Computed properties of CsRb2Mg12As9 (Cmmm)

This crystal was built from CsMg4As3 (P4/mmm; itself a constructed crystal) by replacing 66.7% of the Cs by Rb in an ordered pattern.

How was it computed?
We optimised the atoms and lattice with plane-wave HSE06 in VASP, keeping the symmetry. We then ran SCAN (VASP) on the result. For comparison we relaxed it with r2SCAN (VASP) and the machine-learned potential SevenNet-0.

Computing times, on virtual CPUs of a shared Intel Xeon server
Method | k-points | One run
HSE06 (VASP) | 3×3×2 | 12 min on 16 CPUs
r2SCAN (VASP) | 3×3×2 | 4.7 min on 4 CPUs
SCAN (VASP) | 3×3×2 | 13 min on 1 CPU
DD-RSH-CAM (VASP) | 2×2×1 | 3.7 min on 4 CPUs
SevenNet-0 | n/a | under 1 s on 1 CPU
One run is the wall time to compute the 24-atom cell from scratch, at fixed geometry with those k-points, plus any analysis of its bands, orbitals and charges, which differs between methods. One run of DD-RSH-CAM (VASP) leaves out the run for its permittivity. Semilocal runs correct the energies, forces and stresses of HSE06 (VASP) for a coarse k-mesh, and a single run's time leaves them out.

The HSE06 k-mesh is coarse, which can put its gap about 0.05 eV off.

Where are the atoms?
Orthorhombic, Cmmm (No. 65), with a = 6.304 Å, b = 18.910 Å, c = 10.686 Å
Mg 16r (1/4, 0.0834, 0.3424), 8m (1/4, 1/4, 0.3425)
As 4j (0, 0.3334, 1/2), 2d (0, 0, 1/2), 8n (0, 0.1670, 0.2160), 4l (0, 1/2, 0.2164)
Rb 4i (0, 0.3326, 0)
Cs 2a (0, 0, 0)

What does the calculation predict?
Property | Method and value
Band gap (eV) | HSE06 gives 1.78, r2SCAN gives 1.52, SCAN gives 1.50
Formation energy (eV/atom) | HSE06 gives −0.771, r2SCAN gives −0.818, SevenNet-0 gives −0.646
Volume per atom (Å³) | HSE06 gives 26.54, r2SCAN gives 26.43, SevenNet-0 gives 26.92
Bulk modulus (GPa) | SevenNet-0 gives 23
Harmonic-mean electron mass (m_e) | r2SCAN gives 0.368
Harmonic-mean hole mass (m_e) | r2SCAN gives 0.82

In HSE06 the gap is indirect; the valence edge is mainly As p. PBEsol in the program VASP disagrees on the band gap, giving 1.03 eV.

What is known of its stability?
At 0 K, SevenNet-0 finds no imaginary vibration in a supercell of 48 atoms.